Relaxed structures from a DFT study of the aqueous cleavage of the Si-H bond of Si(GeH3)2F-H (a cluster model of SiGe) by OH⁻; 3 further explicit waters

They can include metastable forms and fragments. Learned potentials proposed many of the starting structures.

The products' complex (1 F, 2 Ge, 14 H, 4 O and 1 Si atoms, charge -1, singlet), relaxed in B3LYP-D4 in a continuum of water:
22
pbc="F F F"
F 2.068 1.716 1.876
Si 1.031 1.052 0.765
Ge 2.345 0.949 -1.249
Ge -0.751 2.661 0.602
H -1.158 -0.17 -1.802
O -1.673 -3.267 0.196
O -2.058 -0.833 1.565
O 1.018 -2.526 -0.207
O 0.524 -0.375 1.243
H 2.88 2.333 -1.684
H 3.57 0.017 -1.089
H 1.511 0.398 -2.429
H -1.519 2.807 1.938
H -1.785 2.236 -0.467
H -0.251 4.072 0.209
H -1.929 -2.446 0.672
H -1.545 -0.825 -1.82
H -2.519 -0.175 1.024
H 1.178 -2.211 -1.109
H -0.728 -3.107 -0.02
H -1.082 -0.615 1.455
H 0.871 -1.689 0.333
